Relaxed structures: amorphous SiO2/HfO2 with an oxide layer of 75% Ge and 25% Ho

Each slab has the added oxide between SiO2 below and HfO2 above. Learned potentials melted, quenched and relaxed it. DFT then relaxed only its middle, for up to 12 steps.

A slab (Ge6Hf24Ho2O111Si24), relaxed in r2SCAN:
167
Lattice="10.5 0 0 0 10.5 0 0 0 29" pbc="T T F"
O 0.204 5.249 5.197
O 2.096 7.242 5.33
O 9.776 2.42 5.452
O 7.37 8.236 5.535
O 7.091 1.838 5.597
O 10 7.893 5.552
O 4.869 7.239 5.666
O 8.949 10.359 5.661
Si 0.604 6.722 5.817
Si 10.411 3.842 6.034
Si 8.625 1.405 6.083
Si 8.78 8.806 6.134
O 4.255 3.054 6.202
Si 3.409 7.758 6.175
O 3.461 9.398 6.199
Si 6.324 7.329 6.388
Si 5.748 2.313 6.485
O 1.421 3.504 6.617
O 7.015 5.874 6.577
O 9.135 4.276 6.946
O 5.224 0.851 7.006
Si 2.862 2.906 7.123
Si 3.783 0.12 7.23
O 2.651 1.291 7.193
O 6.499 3.457 7.357
Si 7.624 4.631 7.401
O 0.657 6.54 7.435
O 8.755 1.414 7.727
O 3.221 7.095 7.653
O 8.639 8.682 7.782
O 6.136 8.044 7.851
Si 1.826 6.92 8.476
O 3.176 3.6 8.582
Si 7.291 8.768 8.741
O 3.758 9.966 8.691
O 7.843 4.937 8.964
O 7.026 10.352 8.989
Si 7.833 1.29 9.093
O 1.642 8.322 9.26
O 5.161 4.853 9.43
O 2.4 5.798 9.561
O 6.899 2.562 9.662
Si 3.558 4.639 9.719
Si 2.727 9.423 9.818
Si 6.623 4.216 9.89
O 7.755 8.006 10.094
O 9.001 1.231 10.205
O 1.747 0.123 10.338
O 3.703 8.894 10.999
O 3.435 3.902 11.17
O 6.583 4.603 11.464
Si 8.4 7.879 11.58
Si 8.881 1.72 11.723
O 10.04 7.699 11.721
O 4.945 6.78 11.921
Ge 1.226 0.395 11.972
O 2.243 7.093 12.141
O 4.893 1.877 12.228
Si 3.713 7.8 12.208
O 2.096 1.902 12.298
Si 3.523 2.745 12.282
O 9.233 3.162 12.284
O 8.032 9.288 12.308
O 10.083 0.791 12.449
O 7.454 1.303 12.391
O 7.626 6.721 12.381
Si 6.229 5.876 12.468
Si 0.847 7.774 12.722
O 1.474 9.357 12.803
Si 6.121 1.569 13.29
O 3.907 8.486 13.702
O 3.468 3.387 13.801
O 5.859 5.44 13.95
O 0.612 6.704 13.951
Ge 8.409 9.466 13.985
O 5.869 0.26 14.235
O 3.22 0.809 14.303
Ho 9.528 2.551 14.307
O 10.046 8.994 14.318
O 6.403 2.739 14.355
O 0.996 3.808 14.583
Ge 2.304 2.32 14.79
Ge 3.264 9.67 14.812
O 8.605 0.501 14.954
Ge 1.228 5.499 15.023
O 7.268 8.621 15.003
O 0.78 1.394 15.052
Ho 5.177 4.081 15.36
O 2.733 5.758 15.891
O 1.867 9.341 15.881
Hf 10.422 10.176 15.927
Hf 6.307 9.998 15.997
O 8.755 3.505 16.103
O 3.279 2.72 16.24
O 4.334 9.569 16.282
O 0.139 5.768 16.425
O 7.953 6.375 16.404
Ge 9.056 5.104 16.765
O 9.242 8.863 16.899
Si 8.204 7.718 17.339
O 9.698 1.046 17.431
O 6.383 3.737 17.432
O 6.772 0.839 17.554
O 6.673 8.302 17.572
O 1.906 0.7 17.92
Hf 8.184 2.406 17.91
O 1.347 4.038 17.885
Hf 2.355 5.96 17.892
O 1.334 7.788 17.875
Hf 2.771 9.261 17.93
Hf 2.781 2.595 18.169
O 8.969 4.458 18.41
O 3.817 7.366 18.383
O 3.788 4.583 18.467
O 8.886 7.115 18.701
O 4.43 9.76 18.99
O 4.426 2.208 19.203
Hf 5.599 4.109 19.193
Hf 0.226 0.702 19.293
Hf 5.597 7.882 19.281
Hf 5.784 0.672 19.381
Hf 0.033 7.957 19.429
O 9.493 2.336 19.543
Hf 0.147 4.045 19.467
O 9.6 9.659 19.587
O 1.18 5.933 19.744
O 6.281 5.995 19.686
O 6.917 2.482 19.753
O 1.657 9.459 19.798
O 1.533 2.481 19.879
O 6.759 9.468 19.942
O 0.342 0.73 21.492
O 5.59 0.729 21.493
O 0.341 4.229 21.49
O 5.59 4.229 21.495
O 0.34 7.735 21.491
O 5.591 7.728 21.491
O 2.869 0.733 21.687
O 8.119 0.727 21.692
O 2.869 4.232 21.689
O 8.117 4.226 21.689
O 2.868 7.734 21.684
O 8.118 7.73 21.69
Hf 1.755 2.482 21.975
Hf 7.003 2.476 21.978
Hf 1.755 5.984 21.972
Hf 7.005 5.978 21.977
Hf 1.752 9.484 21.973
Hf 7.004 9.479 21.978
Hf 4.338 0.73 23.078
Hf 9.592 0.728 23.08
Hf 4.341 4.231 23.08
Hf 9.591 4.228 23.076
Hf 4.338 7.732 23.075
Hf 9.591 7.731 23.078
O 0.386 2.482 23.448
O 0.387 5.983 23.445
O 0.382 9.484 23.448
O 5.629 9.479 23.446
O 3.193 2.483 23.504
O 5.635 2.479 23.452
O 8.444 2.479 23.505
O 3.195 5.984 23.499
O 5.637 5.983 23.451
O 8.447 5.978 23.5
O 3.188 9.483 23.503
O 8.44 9.479 23.511

A slab (Ge6Hf24Ho2O111Si24), relaxed in r2SCAN:
167
Lattice="10.5 0 0 0 10.5 0 0 0 29" pbc="T T F"
O 7.592 0.254 5.216
O 5.003 0.852 5.207
O 8.409 8.034 5.222
O 10.147 10.115 5.442
O 2.281 0.068 5.493
O 7.334 5.437 5.594
O 4.732 4.597 5.657
Si 8.635 9.6 5.744
O 6.743 2.852 5.762
Si 6.46 1.243 5.877
O 2.041 4.934 5.93
Si 3.574 0.929 6.005
O 3.147 2.494 5.96
O 9.927 5.965 6.027
Si 8.407 6.592 6.052
Si 6.264 4.363 6.212
Si 3.355 4.049 6.345
Si 0.918 10.482 6.391
Si 0.693 5.272 6.798
O 0.814 1.424 7.114
O 8.428 9.501 7.353
O 3.861 0.274 7.481
O 6.341 0.931 7.469
O 0.218 3.897 7.463
O 7.872 6.981 7.544
O 0.94 9.397 7.595
O 5.873 8.886 7.66
O 6.105 4.55 7.844
O 3.555 4.084 7.971
O 1.153 6.205 8.025
Si 7.405 8.448 8.049
Si 5.293 10.36 8.122
Si 0.314 2.493 8.204
O 9.287 2.164 8.597
Si 4.897 4.13 8.884
Si 0.631 9.433 9.23
Si 1.352 6.73 9.487
O 9.817 10.293 9.51
O 1.199 2.508 9.596
O 7.55 8.324 9.649
O 2.856 7.254 9.718
O 0.307 7.93 9.699
O 5.211 10.452 9.733
Si 9.034 1.152 9.829
O 5.077 2.875 9.868
O 4.724 5.371 9.898
O 7.503 0.926 10.082
O 1.758 9.966 10.316
O 1.083 5.507 10.459
Si 4.064 6.652 10.595
O 5.166 7.797 10.653
Si 6.276 0.312 10.918
Si 6.709 8.043 11.008
O 9.718 1.815 11.134
Si 0.728 2.354 11.152
O 9.173 5.028 11.256
Si 5.483 3.023 11.457
O 6.729 4.059 11.479
O 6.738 9.498 11.745
Si 0.205 5.2 11.754
O 7.225 6.723 11.805
O 5.777 1.493 11.906
Si 1.823 10.207 11.932
Si 7.755 5.194 12.02
O 1.65 1.365 12.085
O 0.822 3.689 12.088
O 3.53 6.252 12.075
O 4.286 3.541 12.428
O 0.588 9.499 12.725
O 3.198 9.837 12.674
O 0.423 6.21 12.945
Ge 3.902 5.038 13.268
O 7.987 4.896 13.579
O 9.661 2.258 13.8
O 5.214 8.383 13.787
O 5.323 5.483 14.209
Ho 1.174 2.617 14.265
O 2.529 4.726 14.302
Ge 3.73 9.189 14.252
Si 0.07 9.573 14.278
Ge 8.747 3.564 14.425
O 9.006 9.921 14.4
O 7.632 7.557 14.599
O 2.77 7.77 14.64
Hf 1.275 6.508 14.741
Ge 5.941 7.083 14.689
O 0.909 0.284 14.998
O 10.181 4.485 15.057
O 0.167 8.185 15.131
O 7.313 2.812 15.16
O 3.939 10.467 15.412
Ge 7.945 9.043 15.493
O 6.743 10.331 15.57
Ge 7.385 1.37 16.206
O 0.95 2.596 16.365
O 5.729 7.067 16.383
O 0.94 6.166 16.677
Hf 0.43 0.711 16.998
O 8.83 0.812 17.062
Hf 10.436 4.302 17.114
Ho 5.109 3.967 17.185
O 8.434 8.612 17.159
O 6.061 1.771 17.271
O 8.804 3.232 17.348
Hf 4.355 0.386 17.374
O 3.72 2.415 17.598
O 3.484 8.913 17.61
O 9.104 5.826 17.682
O 2.251 0.538 17.755
O 3.88 5.765 17.762
Hf 10.229 7.529 17.778
Hf 4.916 7.565 18.108
O 0.432 9.434 18.072
O 5.85 9.608 18.26
O 1.31 4.177 18.615
O 6.426 4.544 18.592
O 0.29 1.775 18.858
Hf 8.855 2.186 19.037
Hf 2.382 2.3 19.131
O 1.228 7.282 19.1
Hf 7.594 9.11 19.148
Hf 2.239 9.203 19.137
Hf 2.533 5.651 19.228
Hf 7.814 5.665 19.242
O 6.523 7.312 19.282
O 9.025 7.595 19.578
O 8.569 0.298 19.706
O 3.511 0.441 19.697
O 3.634 7.513 19.743
O 3.554 3.909 19.762
O 8.996 4.029 19.802
O 2.415 2.194 21.343
O 2.412 5.698 21.348
O 2.41 9.189 21.343
O 7.664 2.197 21.355
O 7.659 5.7 21.36
O 7.658 9.193 21.356
O 4.944 2.193 21.545
O 10.191 2.195 21.549
O 4.942 5.693 21.541
O 10.188 5.695 21.548
O 4.939 9.191 21.55
O 10.187 9.19 21.552
Hf 3.83 0.442 21.827
Hf 9.079 0.443 21.838
Hf 3.828 3.942 21.826
Hf 9.076 3.943 21.841
Hf 3.825 7.441 21.829
Hf 9.072 7.443 21.843
Hf 1.168 2.191 22.932
Hf 6.413 2.192 22.938
Hf 1.163 5.692 22.934
Hf 6.408 5.692 22.942
Hf 1.167 9.189 22.933
Hf 6.412 9.191 22.942
O 2.461 0.439 23.297
O 7.708 0.444 23.309
O 2.462 3.938 23.301
O 7.708 3.94 23.316
O 2.462 7.444 23.308
O 7.708 7.447 23.321
O 0.021 0.443 23.361
O 5.266 0.443 23.361
O 0.02 3.945 23.363
O 5.265 3.945 23.358
O 0.019 7.44 23.365
O 5.265 7.439 23.361

A slab (Ge6Hf24Ho2O111Si24), relaxed in r2SCAN:
167
Lattice="10.5 0 0 0 10.5 0 0 0 29" pbc="T T F"
O 1.678 7.81 5.161
O 2.26 10.498 5.394
O 1.025 2.388 5.604
O 9.948 6.637 5.626
O 1.518 5.007 5.659
O 4.038 8.484 5.813
O 7.526 5.428 5.932
Si 1.042 6.544 5.943
Si 2.509 8.99 5.919
Si 2.102 1.363 6.269
O 3.497 2.172 6.259
O 5.747 3.474 6.334
O 5.216 6.1 6.294
O 5.687 0.768 6.419
Si 0.705 3.779 6.379
O 9.637 4.157 6.352
Si 9.001 5.64 6.481
Si 6.244 4.941 6.78
Si 4.938 7.596 6.822
Si 4.978 2.168 6.874
O 6.199 8.6 7.094
O 1.365 6.654 7.542
O 2.074 9.091 7.472
Si 6.011 10.142 7.56
O 1.629 1.094 7.818
O 0.963 3.523 7.981
O 8.922 6.267 7.973
O 7.383 0.137 8.228
O 4.189 7.248 8.19
O 9.574 1.588 8.277
O 6.573 4.87 8.387
O 4.911 2.234 8.517
Si 1.471 7.997 8.467
Si 0.591 2.062 8.621
O 4.709 10.22 8.586
O 10.448 8.305 8.894
Si 8.236 1.189 9.096
Si 9.5 7.015 9.296
O 7.385 2.509 9.392
Si 4.542 1.013 9.568
Si 6.857 3.995 9.73
Si 3.978 7.433 9.795
O 2.417 7.926 9.802
O 10.326 5.862 10.108
O 0.844 2.062 10.19
O 8.745 0.469 10.422
O 3.188 1.192 10.39
O 8.425 7.588 10.426
O 8.036 4.706 10.546
O 5.097 8.413 10.505
O 4.067 6.058 10.619
O 5.536 3.902 10.653
O 5.567 0.57 10.776
O 2.877 3.718 10.831
Si 2.174 2.273 11.104
Si 4.181 4.576 11.249
Si 9.489 4.981 11.209
Si 5.593 9.601 11.498
O 10.206 3.747 11.843
Si 8.293 0.383 11.926
O 7.183 9.663 11.998
Si 8.536 7.449 12.058
O 9.207 6.016 12.444
O 7.665 1.748 12.578
O 1.819 2.044 12.65
O 9.749 0.52 12.744
O 9.605 8.479 12.685
O 4.607 9.468 12.795
O 4.284 4.553 12.867
O 7.127 7.296 12.9
O 1.821 9.48 12.878
Ge 0.171 9.633 13.383
Ho 10.485 2.661 13.571
Si 3.23 9.046 13.627
O 7.125 4.412 13.834
O 3.134 7.547 14.126
Si 7.35 1.618 14.156
Ge 7.26 6.095 14.171
O 5.773 1.926 14.402
Hf 5.223 3.968 14.513
O 7.42 0.016 14.638
O 3.469 10.137 14.848
O 5.627 6.105 15.04
O 10.498 10.037 15.062
O 8.468 2.2 15.174
O 0.302 4.752 15.227
O 8.437 6.67 15.32
Ho 2.344 5.974 15.411
O 0.88 2.086 15.498
Hf 5.494 10.47 15.569
O 3.612 4.075 15.706
O 0.586 7.326 16.045
Hf 2.332 0.856 16.119
O 5.552 8.644 16.146
Ge 9.754 5.919 16.202
Hf 8.94 0.164 16.268
O 6.058 3.692 16.482
Ge 5.232 6.992 16.561
O 4.327 1.131 16.653
O 7.001 0.486 17.132
Hf 0.662 3.431 17.058
O 3.579 6.751 17.076
O 9.142 4.448 17.181
O 1.571 5.171 17.433
O 9.438 1.69 17.517
O 2.338 2.35 17.539
Hf 7.487 2.816 17.515
O 1.832 10.118 17.46
Hf 4.295 3.1 17.56
O 9.616 9.377 17.579
Ge 0.295 8.097 17.656
O 6.271 6.301 17.756
O 9.669 6.705 17.931
O 5.863 2.232 18.585
O 3.711 4.303 18.927
O 1.603 8.098 18.873
Hf 2.64 5.902 19.037
O 0.237 3.444 19.082
O 6.265 8.719 19.054
Hf 6.135 0.162 19.222
O 8.235 3.405 19.3
Hf 9.465 5.142 19.355
Ge 6.163 7.004 19.395
Hf 2.314 10.018 19.418
Hf 9.634 1.836 19.556
O 4.135 0.321 19.667
O 0.845 0.758 19.884
O 7.888 0.822 19.897
O 7.705 6.255 19.927
O 4.45 6.7 19.878
O 0.779 5.891 19.954
O 2.551 4.777 21.572
O 6.053 4.777 21.573
O 9.554 4.778 21.575
O 2.553 10.027 21.561
O 6.05 10.029 21.561
O 9.553 10.032 21.559
O 2.552 2.053 21.755
O 6.052 2.053 21.759
O 9.552 2.058 21.757
O 2.553 7.301 21.766
O 6.054 7.301 21.765
O 9.553 7.304 21.755
Hf 0.802 0.938 22.043
Hf 4.301 0.937 22.041
Hf 7.802 0.94 22.042
Hf 0.802 6.186 22.056
Hf 4.303 6.187 22.057
Hf 7.803 6.186 22.057
Hf 2.553 8.775 23.148
Hf 6.054 8.776 23.147
Hf 9.553 8.774 23.142
Hf 2.553 3.519 23.151
Hf 6.052 3.519 23.153
Hf 9.553 3.52 23.155
O 0.804 4.812 23.528
O 4.301 4.812 23.526
O 7.801 4.812 23.529
O 0.801 10.065 23.513
O 4.301 10.066 23.515
O 7.799 10.065 23.511
O 0.802 2.37 23.573
O 4.301 2.37 23.571
O 7.802 2.37 23.575
O 0.798 7.625 23.577
O 4.303 7.625 23.58
O 7.806 7.626 23.577

A slab (Ge6Hf24Ho2O111Si24), relaxed in r2SCAN:
167
Lattice="10.5 0 0 0 10.5 0 0 0 29" pbc="T T F"
O 5.72 2.302 5.142
O 0.426 2.668 5.077
O 3.056 2.138 5.2
O 8.345 2.953 5.23
O 6.562 4.777 5.708
Si 6.883 3.196 5.838
Si 9.728 3.36 5.938
Si 4.426 1.811 5.99
Si 1.737 2.535 6.033
O 4.343 6.039 6.032
O 10.031 4.957 6.063
O 3.531 8.483 6.111
O 1.696 6.511 6.211
O 4.562 0.267 6.367
Si 3.181 6.99 6.612
O 1.871 3.975 6.802
Si 5.746 5.693 6.757
Si 0.891 5.282 6.903
O 1.403 1.349 7.109
O 6.633 6.939 7.245
Si 4.098 9.515 7.233
O 4.299 2.592 7.413
O 6.863 2.815 7.432
O 9.836 2.84 7.492
O 9.449 0.381 7.967
Si 0.095 1.511 8.065
O 5.412 4.876 8.118
O 5.341 8.984 8.123
Si 5.512 3.273 8.232
O 3.284 7.019 8.247
O 7.892 8.933 8.294
O 0.522 5.616 8.441
Si 6.588 8.017 8.449
O 2.936 9.624 8.385
Si 8.498 10.197 9.082
Si 2.888 8.248 9.374
O 7.252 0.613 9.531
O 0.569 1.848 9.536
O 5.706 2.719 9.756
O 6.2 7.324 9.822
Si 1.192 5.665 9.937
O 1.966 4.179 10.076
O 1.896 7.16 10.138
O 9.37 9.748 10.383
Si 1.604 2.615 10.491
Si 6.372 1.47 10.591
O 2.807 1.535 10.725
O 3.35 9.162 10.678
O 5.158 0.546 11.169
O 0.185 5.74 11.224
Si 3.58 0.176 11.297
Si 6.63 7.075 11.339
O 6.711 5.456 11.499
O 8.036 7.805 11.53
O 7.408 1.869 11.793
O 0.664 2.748 11.815
Si 9.086 8.998 11.802
O 5.537 7.723 12.346
O 10.409 8.207 12.329
Si 0.065 6.615 12.609
O 3.088 10.49 12.834
O 5.293 3.368 12.935
O 8.522 10.015 12.906
Ge 6.479 4.654 13.021
Ge 7.939 1.119 13.339
Si 1.077 3.056 13.304
O 2.436 3.924 13.369
O 9.265 6.043 13.399
O 3.766 6.2 13.498
O 1.286 6.315 13.625
O 7.883 3.914 13.714
Si 5.089 7.069 13.759
O 1.185 1.659 14.133
Si 2.527 5.397 14.109
O 6.376 0.959 14.185
O 0.015 3.849 14.235
O 6.208 5.96 14.158
Si 9.126 4.741 14.342
Ge 2.471 0.455 14.394
Ge 5.326 2.313 14.356
O 9.01 1.772 14.479
O 3.776 1.548 14.894
O 4.914 8.176 14.915
O 1.788 9.487 15.054
O 5.141 3.382 15.706
O 2.63 5.024 15.686
O 10.02 7.808 15.716
O 9.072 4.979 15.924
Ho 10.412 2.175 16.078
Ge 0.39 9.217 16.101
O 9.779 0.071 16.306
O 1.953 1.335 16.525
Hf 3.323 3.022 16.522
Ge 5.558 8.065 16.544
O 6.778 6.797 16.669
O 6.192 9.605 17.009
Hf 9.023 6.644 17.095
O 1.385 3.669 17.633
O 4.348 7.192 17.587
O 6.928 3.798 17.876
Ho 2.287 5.737 17.919
O 0.882 9.319 17.864
O 4.058 1.768 17.979
O 4.11 4.375 18.009
O 0.283 6.599 18.1
O 8.556 8.495 18.077
Hf 5.988 5.534 18.219
O 3.898 9.767 18.277
Hf 9.204 10.449 18.315
Hf 2.245 0.443 18.467
Hf 5.652 0.394 18.503
O 7.676 1.156 18.518
O 0.121 1.43 18.522
O 7.943 6.003 18.74
Hf 7.424 3.031 19.563
Hf 0.745 3.151 19.564
O 2.447 7.136 19.604
Hf 4.117 8.247 19.623
Hf 4.084 3.128 19.693
O 5.795 7.048 19.694
Hf 0.596 8.042 19.692
Hf 7.817 7.723 19.837
O 2.378 1.872 19.866
O 5.692 1.877 19.936
O 9.349 3.703 19.889
O 5.859 9.627 20.027
O 2.33 4.439 20.051
O 5.828 4.417 20.106
O 2.186 9.64 20.116
O 9.505 9.683 20.112
O 9.533 7.059 20.423
O 0.611 3.252 21.768
O 4.113 3.252 21.765
O 7.621 3.25 21.768
O 0.61 8.504 21.757
O 4.112 8.504 21.758
O 7.616 8.499 21.76
O 7.614 0.527 21.949
O 0.61 0.531 21.952
O 4.115 0.53 21.954
O 0.609 5.778 21.96
O 4.11 5.777 21.961
O 7.613 5.777 21.96
Hf 2.36 9.916 22.238
Hf 5.863 9.914 22.241
Hf 9.362 9.91 22.238
Hf 2.358 4.663 22.25
Hf 5.861 4.665 22.252
Hf 9.361 4.66 22.255
Hf 0.611 1.995 23.347
Hf 4.114 1.999 23.347
Hf 7.614 1.992 23.347
Hf 7.612 7.249 23.346
Hf 0.609 7.251 23.344
Hf 4.109 7.253 23.344
O 2.363 3.29 23.722
O 5.861 3.291 23.721
O 9.362 3.287 23.73
O 2.358 8.544 23.71
O 5.857 8.545 23.716
O 9.361 8.542 23.716
O 2.361 0.849 23.766
O 5.866 0.849 23.77
O 9.36 0.844 23.768
O 2.358 6.102 23.774
O 5.861 6.105 23.774
O 9.359 6.1 23.777

A slab (Ge6Hf24Ho2O111Si24), relaxed in r2SCAN:
167
Lattice="10.5 0 0 0 10.5 0 0 0 29" pbc="T T F"
O 8.34 2.939 5.139
O 9.342 5.638 5.378
O 2.795 9.296 5.569
O 4.373 0.968 5.727
O 0.444 3.66 5.737
O 0.24 7.899 5.702
Si 9.357 4.074 5.825
O 2.63 5.498 5.843
O 7.881 7.636 6.099
O 5.598 9.187 6.149
Si 9.432 7.019 6.246
O 2.979 3.093 6.344
O 5.832 3.13 6.267
Si 4.148 9.952 6.274
O 5.072 6.774 6.436
Si 1.552 8.604 6.442
Si 7.42 2.819 6.547
Si 1.805 4.212 6.469
Si 4.413 2.364 6.575
Si 6.339 7.835 6.713
Si 3.541 6.37 6.891
O 8.438 3.956 7.223
O 2.469 7.542 7.306
O 0.802 9.751 7.305
O 7.462 1.465 7.48
O 9.897 6.681 7.786
O 1.189 4.68 7.926
O 3.784 10.035 7.867
O 4.423 2.023 8.164
O 3.766 5.393 8.166
O 6.7 7.83 8.291
Si 0.62 0.262 8.545
O 9.77 1.144 8.531
O 1.883 1.278 8.545
Si 3.447 0.871 8.728
Si 0.252 5.694 8.787
Si 8.202 1.289 8.935
O 7.785 10.231 9.298
Si 7.103 8.771 9.547
O 9.372 5.302 9.615
O 0.379 9.652 9.722
Si 3.823 5.707 9.833
O 1.145 6.048 10.081
O 3.736 0.475 10.244
O 8.405 2.145 10.333
O 5.348 5.556 10.339
O 8.061 7.718 10.343
O 5.733 9.133 10.275
O 3.429 7.201 10.448
O 2.996 4.525 10.616
Si 8.672 6.244 10.721
O 0.475 3.54 10.898
Si 1.476 4.794 11.13
Si 4.913 10.254 11.121
Ge 9.93 2.222 11.326
Si 0.479 9.805 11.323
O 7.614 5.241 11.386
O 0.629 0.923 11.457
O 5.837 0.888 11.707
O 1.663 8.818 11.739
Si 6.094 5.529 11.769
Si 3.107 8.087 11.794
O 9.702 6.598 11.913
O 4.127 9.273 12.15
O 9.713 9.371 12.293
O 6.048 6.955 12.592
O 5.575 4.319 12.696
O 1.398 5.198 12.683
O 9.296 2.029 12.939
O 3.048 7.128 13.108
Ge 9.657 7.811 13.144
Ho 7.224 0.986 13.243
O 6.585 9.481 13.72
Si 1.773 6.352 13.766
Si 6.553 7.884 13.816
O 0.543 7.37 14.085
O 8.225 7.721 14.168
Ge 5.999 4.214 14.395
O 6.516 2.563 14.671
O 1.509 2.799 14.75
O 7.366 5.266 14.73
Hf 10.417 1.684 14.764
O 0.797 10.388 14.964
O 8.506 0.598 15.101
O 2.267 5.706 15.15
O 4.612 4.822 15.221
O 5.798 7.579 15.246
O 9.151 3.261 15.326
O 3.336 0.426 15.654
Hf 2.686 3.848 15.973
Ge 8.498 4.751 15.976
O 2.773 8.215 16.017
Ge 2.029 9.785 16.023
O 6.102 0.557 16.188
Hf 4.105 6.742 16.194
Ho 7.53 9.148 16.169
Hf 7.717 1.883 16.399
O 9.475 5.973 16.621
Ge 4.53 1.014 16.763
O 4.219 2.751 16.908
O 9.949 1.638 17.013
O 9.592 8.885 17.012
O 7.442 3.84 17.129
O 3.411 5.213 17.416
O 1.566 3.247 17.508
O 7.424 7.583 17.737
O 1.505 10.114 17.708
O 7.849 0.271 17.861
O 4.567 7.377 18.079
Si 0.221 2.656 18.151
Hf 9.486 7.147 18.267
Hf 9.856 10.332 18.344
O 4.434 0.326 18.358
O 0.939 7.082 18.533
O 9.687 3.771 18.592
Hf 4.34 3.912 18.866
O 6 2.534 18.964
O 0.631 1.435 19.204
O 5.949 5.123 19.179
Hf 2.728 7.219 19.196
Hf 2.558 0.486 19.314
Hf 7.71 3.86 19.256
Hf 6.379 7.229 19.33
Hf 6.578 0.589 19.475
O 8.435 5.888 19.614
O 9.272 8.996 19.65
O 6.168 9.168 19.673
O 8.305 1.919 19.796
O 3.403 2.256 19.775
O 3.092 9.099 19.832
O 3.414 5.495 19.87
O 2.109 0.354 21.412
O 7.36 0.354 21.402
O 2.109 3.853 21.411
O 7.36 3.853 21.401
O 2.11 7.352 21.413
O 7.361 7.352 21.401
O 4.635 0.348 21.607
O 9.886 0.348 21.603
O 4.635 3.848 21.607
O 9.887 3.85 21.602
O 4.635 7.347 21.605
O 9.888 7.35 21.6
Hf 3.522 2.099 21.899
Hf 8.774 2.099 21.887
Hf 3.522 5.598 21.898
Hf 8.774 5.599 21.886
Hf 3.523 9.098 21.897
Hf 8.774 9.098 21.886
Hf 0.857 0.347 22.994
Hf 6.111 0.347 22.989
Hf 0.857 3.848 22.994
Hf 6.111 3.848 22.988
Hf 0.856 7.348 22.994
Hf 6.11 7.347 22.988
O 2.151 2.102 23.371
O 4.964 2.098 23.42
O 7.404 2.101 23.359
O 10.21 2.099 23.415
O 2.151 5.599 23.37
O 4.964 5.598 23.419
O 7.404 5.6 23.357
O 10.21 5.6 23.416
O 2.151 9.101 23.368
O 4.963 9.097 23.419
O 7.403 9.1 23.356
O 10.209 9.097 23.416
